Relaxed surfaces of Rb2SnTe4 (Pnma)

Miller indices refer to the conventional cell with roughly a = 12.5 Å, b = 11.9 Å, c = 7.7 Å. A slab's termination, or an adsorbate's site, needn't be the most stable one. Unless it was free, the lattice is the bulk crystal's, which may come from another functional.

A (100) slab (8 Rb, 4 Sn and 16 Te atoms), relaxed in r2SCAN:
28
Lattice="7.6658 0 0 0 11.8937 0 0 0 27.9432" pbc="T T F"
Te 4.768 2.973 7.565
Rb 6.848 0.165 8.735
Rb 6.848 5.782 8.735
Te 3.318 6.842 9.847
Te 3.318 10.999 9.847
Sn 3.602 2.973 9.969
Te 0.912 2.973 10.142
Te 4.628 0.861 11.601
Te 4.628 5.085 11.601
Sn 3.994 8.92 11.644
Te 6.623 8.92 12.367
Rb 0.985 0.491 12.81
Rb 0.985 5.456 12.81
Te 2.204 8.92 13.766
Te 6.037 2.973 14.177
Rb 4.818 6.438 15.133
Rb 4.818 11.403 15.133
Te 2.79 2.973 15.576
Sn 0.162 2.973 16.299
Te 0.795 6.808 16.342
Te 0.795 11.032 16.342
Te 4.745 8.92 17.801
Sn 7.435 8.92 17.974
Te 7.151 0.895 18.096
Te 7.151 5.052 18.096
Rb 3.015 6.111 19.208
Rb 3.015 11.729 19.208
Te 0.935 8.92 20.378

A (100) slab (8 Rb, 4 Sn and 16 Te atoms), relaxed in r2SCAN:
28
Lattice="7.6658 0 0 0 11.8937 0 0 0 26.9753" pbc="T T F"
Sn 0.44 8.92 7.493
Te 6.277 6.655 7.983
Te 6.277 11.186 7.983
Te 4.705 8.92 8.85
Rb 2.722 0.57 9.18
Rb 2.722 5.377 9.18
Te 1.742 8.92 10.101
Te 5.271 2.973 10.457
Rb 6.795 6.462 11.64
Rb 6.795 11.378 11.64
Te 1.068 2.973 12.058
Te 3.154 6.805 12.576
Te 3.154 11.035 12.576
Sn 3.731 2.973 12.687
Sn 3.935 8.92 14.288
Te 4.512 0.858 14.399
Te 4.512 5.088 14.399
Te 6.598 8.92 14.918
Rb 0.871 0.515 15.335
Rb 0.871 5.431 15.335
Te 2.395 8.92 16.519
Te 5.924 2.973 16.875
Rb 4.943 6.517 17.796
Rb 4.943 11.323 17.796
Te 2.961 2.973 18.126
Te 1.389 0.708 18.992
Te 1.389 5.239 18.992
Sn 7.226 2.973 19.482

A (101) slab (16 Rb, 8 Sn and 32 Te atoms), relaxed in r2SCAN:
56
Lattice="11.8937 0 0 0 14.6985 0 0 0 28.5378" pbc="T T F"
Te 2.973 2.449 8.017
Te 2.973 8.054 7.999
Rb 0.297 12.886 8.38
Rb 5.65 12.886 8.38
Rb 0.692 5.254 9.37
Rb 5.255 5.254 9.37
Te 6.747 1.647 9.869
Te 11.093 1.647 9.869
Te 8.92 12.342 9.934
Sn 2.973 1.491 10.51
Sn 2.973 8.77 10.572
Te 8.92 5.366 10.839
Te 2.973 13.466 10.775
Te 6.789 8.356 11.22
Te 11.051 8.356 11.22
Te 0.858 10.591 11.173
Te 5.089 10.591 11.173
Sn 8.92 2.668 11.344
Sn 8.92 10.143 11.523
Te 0.804 2.44 12.067
Te 5.143 2.44 12.067
Te 2.973 6.78 12.438
Rb 6.586 13.677 12.674
Rb 11.255 13.677 12.674
Te 8.92 1.883 13.942
Rb 6.631 5.408 13.893
Rb 11.209 5.408 13.893
Te 8.92 10.999 14.167
Te 2.973 3.699 14.371
Rb 0.684 9.29 14.645
Rb 5.262 9.29 14.645
Te 2.973 12.816 14.595
Rb 0.639 1.022 15.864
Rb 5.308 1.022 15.864
Te 8.92 7.919 16.099
Te 6.751 12.258 16.471
Te 11.09 12.258 16.471
Sn 2.973 4.556 17.015
Sn 2.973 12.031 17.194
Te 0.842 6.343 17.318
Te 5.104 6.343 17.318
Te 6.805 4.108 17.365
Te 11.036 4.108 17.365
Te 2.973 9.332 17.699
Te 8.92 1.233 17.763
Sn 8.92 5.929 17.966
Sn 8.92 13.207 18.028
Te 2.973 2.356 18.604
Te 0.8 13.051 18.669
Te 5.147 13.051 18.669
Rb 6.639 9.445 19.168
Rb 11.201 9.445 19.168
Rb 6.244 1.813 20.158
Rb 11.596 1.813 20.158
Te 8.92 6.645 20.539
Te 8.92 12.25 20.521

A (001) slab (16 Rb, 8 Sn and 32 Te atoms), relaxed in r2SCAN:
56
Lattice="11.8937 0 0 0 12.5412 0 0 0 33.3355" pbc="T T F"
Rb 0.142 1.362 8.027
Rb 5.805 1.362 8.027
Te 2.973 11.67 8.123
Te 8.92 2.878 9.183
Te 6.823 11.552 10.482
Te 11.018 11.552 10.482
Sn 2.973 11.822 10.82
Sn 8.92 0.814 11.015
Te 0.818 0.945 11.686
Te 5.129 0.945 11.686
Rb 6.699 4.496 11.901
Rb 11.141 4.496 11.901
Te 8.92 7.588 12.145
Te 2.973 9.737 12.586
Te 2.973 3.445 12.826
Te 8.92 1.617 13.618
Te 0.836 7.174 14.013
Te 5.111 7.174 14.013
Rb 6.469 10.647 13.957
Rb 11.372 10.647 13.957
Sn 2.973 5.48 14.744
Sn 8.92 7.024 14.759
Te 6.729 5.418 15.55
Te 11.111 5.418 15.55
Rb 0.644 1.884 15.573
Rb 5.303 1.884 15.573
Te 2.973 11.044 15.937
Te 8.92 9.218 16.395
Te 8.92 2.948 16.941
Te 2.973 4.774 17.399
Rb 0.644 8.154 17.762
Rb 5.303 8.154 17.762
Te 6.729 11.688 17.786
Te 11.111 11.688 17.786
Sn 8.92 0.753 18.577
Sn 2.973 11.75 18.591
Te 0.836 0.903 19.323
Te 5.111 0.903 19.323
Rb 6.469 4.377 19.378
Rb 11.372 4.377 19.378
Te 8.92 7.887 19.717
Te 2.973 9.715 20.51
Te 2.973 3.466 20.749
Te 8.92 1.317 21.19
Rb 6.699 10.766 21.435
Rb 11.141 10.766 21.435
Te 0.818 7.215 21.65
Te 5.129 7.215 21.65
Sn 8.92 7.084 22.321
Sn 2.973 5.552 22.516
Te 6.823 5.281 22.853
Te 11.018 5.281 22.853
Te 8.92 9.149 24.153
Te 2.973 5.4 25.213
Rb 0.142 7.633 25.309
Rb 5.805 7.633 25.309

A (011) slab (16 Rb, 8 Sn and 32 Te atoms), relaxed in r2SCAN with the first 20 atoms held:
56
Lattice="12.5412 0 0 0 14.15 0 0 0 29.1189" pbc="T T F"
Te 5.353 4.707 12.383
Te 0.917 11.782 12.383
Sn 7.004 2.46 12.888
Sn 11.808 9.535 12.888
Rb 10.702 0.032 13.51
Rb 8.11 7.107 13.51
Te 9.157 3.391 14.333
Te 9.655 10.466 14.333
Te 11.624 6.003 14.393
Te 7.188 13.078 14.393
Te 5.353 1.072 14.725
Te 0.917 8.147 14.725
Te 2.886 3.684 14.786
Te 3.384 10.759 14.786
Rb 4.431 7.043 15.609
Rb 1.839 14.118 15.609
Sn 0.733 4.615 16.231
Sn 5.538 11.69 16.231
Te 11.624 2.368 16.736
Te 7.188 9.443 16.736
Te 0.246 2.294 7.6
Te 2.987 6.105 8.03
Te 3.197 13.322 8.441
Te 0.428 4.868 8.519
Rb 4.471 2.696 9.139
Sn 5.254 7.402 9.239
Rb 1.806 9.881 9.178
Sn 1.17 0.491 9.636
Te 7.037 5.321 10.235
Te 11.751 12.593 10.287
Te 11.2 8.083 10.704
Te 7.62 0.91 10.768
Rb 10.557 3.4 10.831
Rb 8.239 10.731 10.91
Te 4.799 8.829 11.544
Rb 1.855 5.882 11.783
Rb 4.431 12.968 11.837
Te 1.573 1.844 11.956
Te 7.844 5.231 17.163
Rb 8.126 1.193 17.336
Rb 10.702 8.257 17.282
Te 11.069 12.396 17.575
Rb 1.969 10.494 18.209
Rb 4.286 3.675 18.288
Te 1.349 6.165 18.351
Te 4.93 13.142 18.415
Te 5.48 8.633 18.832
Te 0.766 1.754 18.883
Sn 7.441 6.584 19.483
Rb 8.077 11.344 19.941
Sn 11.524 13.823 19.88
Rb 10.742 4.379 19.98
Te 6.698 2.207 20.6
Te 9.468 7.903 20.678
Te 9.258 0.97 21.089
Te 6.517 4.781 21.519
